Relaxed structures from a DFT study of the aqueous cleavage of the Si-H bond of Si(OSiH3)(SiH3)2-H (a cluster model of silicon's native oxide) by HF2⁻; 3 further explicit waters

They can include metastable forms and fragments. Learned potentials proposed many of the starting structures.

The reactants' complex (2 F, 17 H, 4 O and 4 Si atoms, charge -1, singlet), relaxed in B3LYP-D4 in a continuum of water:
27
pbc="F F F"
Si -2.356 -0.646 -0.39
O -0.851 -0.973 0.229
Si -0.171 -1.198 1.742
Si 1.917 -2.255 1.531
Si -0.038 0.846 2.9
H -1.075 -2.1 2.513
F -1.092 2.003 -3.128
F -0.008 0.164 -3.936
O 1.134 -1.063 -1.846
O 2.094 1.27 -0.577
O -0.29 2.743 -0.706
H -3.353 -1.54 0.248
H -2.714 0.766 -0.118
H -2.295 -0.891 -1.846
H 1.806 -3.486 0.704
H 2.363 -2.633 2.899
H 2.934 -1.358 0.929
H 0.266 0.567 4.329
H -1.339 1.564 2.82
H 1.024 1.724 2.349
H -0.55 1.079 -3.538
H 0.403 -1.139 -1.204
H 0.721 -0.652 -2.642
H 1.842 0.435 -1.027
H 1.259 1.789 -0.564
H -0.993 2.516 -0.08
H -0.637 2.468 -1.591

The products' complex (2 F, 17 H, 4 O and 4 Si atoms, charge -1, singlet), relaxed in B3LYP-D4 in a continuum of water:
27
pbc="F F F"
Si -1.019 -0.984 2.601
O -0.69 -0.013 1.302
Si 0.78 0.305 0.515
Si 2.236 1.843 1.539
Si 1.241 -1.009 -1.382
H 3.351 1.66 -1.699
F 1.585 -0.969 1.486
F -0.005 1.577 -0.441
O -2.479 -2.765 -0.689
O -1.759 1.409 -2.493
O -2.93 -0.053 -0.4
H -0.784 -2.417 2.308
H -2.461 -0.794 2.893
H -0.234 -0.582 3.792
H 2.022 1.837 3.017
H 3.659 1.458 1.321
H 2.093 3.256 1.086
H 2.7 -1.296 -1.495
H 0.565 -2.335 -1.25
H 0.807 -0.432 -2.686
H -2.653 -1.794 -0.621
H -1.515 -2.831 -0.751
H -2.173 0.096 0.207
H -1.384 0.846 -3.189
H -1.035 1.51 -1.837
H -2.66 0.415 -1.221
H 2.742 2.062 -1.913

An intermediate (2 F, 17 H, 4 O and 4 Si atoms, charge -1, singlet), relaxed in B3LYP-D4 in a continuum of water:
27
pbc="F F F"
Si 2.647 -1.211 -2.004
O 1.885 -0.854 -0.594
Si 0.269 -0.615 -0.04
Si -0.262 1.517 -0.849
Si -1.005 -2.354 -0.956
H 0.522 -0.737 1.41
F -1.822 -0.201 0.867
F 1.134 1.725 2.992
O -4.101 0.35 -0.309
O 3.181 1.065 1.158
O -1.193 1.082 2.957
H 3.883 -0.397 -2.099
H 3.01 -2.65 -2.048
H 1.767 -0.907 -3.163
H -0.479 2.505 0.241
H 0.829 2.053 -1.716
H -1.496 1.479 -1.679
H -2.12 -1.823 -1.785
H -0.18 -3.228 -1.841
H -1.587 -3.223 0.102
H 0.146 1.452 2.949
H -3.859 0.741 -1.161
H -3.23 0.142 0.121
H 2.45 1.262 1.776
H 2.831 0.372 0.565
H -1.75 1.876 2.986
H -1.469 0.579 2.123
